Relaxed crystal structures

Mg2Ni6B (Fm-3m), relaxed in PBEsol:
{"group": "Fm-3m", "cell": {"a": 7.37}, "sites": [["B", "4a", 0, 0, 0], ["Ni", "24e", 0.262, 0, 0], ["Mg", "8c", 0.25, 0.25, 0.25]]}

Ni21Ru2B6 (Fm-3m), relaxed in PBEsol:
{"group": "Fm-3m", "cell": {"a": 10.356}, "sites": [["Ni", "4a", 0, 0, 0], ["Ni", "32f", 0.3831, 0.3831, 0.3831], ["Ni", "48h", 0, 0.17, 0.17], ["B", "24e", 0.27, 0, 0], ["Ru", "8c", 0.25, 0.25, 0.25]]}

Ni20Pd3B6 (Fm-3m), relaxed in PBEsol:
{"group": "Fm-3m", "cell": {"a": 10.436}, "sites": [["Pd", "4a", 0, 0, 0], ["Ni", "32f", 0.3844, 0.3844, 0.3844], ["Ni", "48h", 0, 0.1709, 0.1709], ["B", "24e", 0.2727, 0, 0], ["Pd", "8c", 0.25, 0.25, 0.25]]}

Co8Ni12Cu3B6 (Fm-3m), relaxed in PBEsol:
{"group": "Fm-3m", "cell": {"a": 10.32}, "sites": [["Cu", "4a", 0, 0, 0], ["Co", "32f", 0.3819, 0.3819, 0.3819], ["Ni", "48h", 0, 0.1694, 0.1694], ["B", "24e", 0.2768, 0, 0], ["Cu", "8c", 0.25, 0.25, 0.25]]}

Ni6Cd2B (Fm-3m), relaxed in PBEsol:
{"group": "Fm-3m", "cell": {"a": 7.482}, "sites": [["B", "4a", 0, 0, 0], ["Ni", "24e", 0.2604, 0, 0], ["Cd", "8c", 0.25, 0.25, 0.25]]}
